Relaxed structures from a DFT study of gaseous WF5Cl; name: chloropentafluorotungsten

They can include metastable forms and fragments. An ion may have rearranged or come apart. Learned potentials proposed many of the starting structures.

The cation of WF5Cl (1 Cl, 5 F and 1 W atoms, charge +1, doublet), relaxed in ωB97X-D3(BJ):
7
pbc="F F F"
W 0.071 -0.173 0.23
F -1.227 -1.243 -0.432
F 1.168 -0.77 -1.078
F 1.272 1.132 0.579
F -1.219 0.893 0.914
F 0.502 -1.209 1.608
Cl -0.566 1.37 -1.821
